Relaxed crystal structures

CuPN2 (I-42d), relaxed in r2SCAN:
{"group": "I-42d", "cell": {"a": 4.461, "c": 7.692}, "sites": [["Cu", "4a", 0, 0, 0], ["P", "4b", 0, 0, 0.5], ["N", "8d", 0.3341, 0.25, 0.125]]}

ZnSiN2 (I-42d), relaxed in r2SCAN:
{"group": "I-42d", "cell": {"a": 4.441, "c": 8.299}, "sites": [["Zn", "4a", 0, 0, 0], ["Si", "4b", 0, 0, 0.5], ["N", "8d", 0.3062, 0.25, 0.125]]}
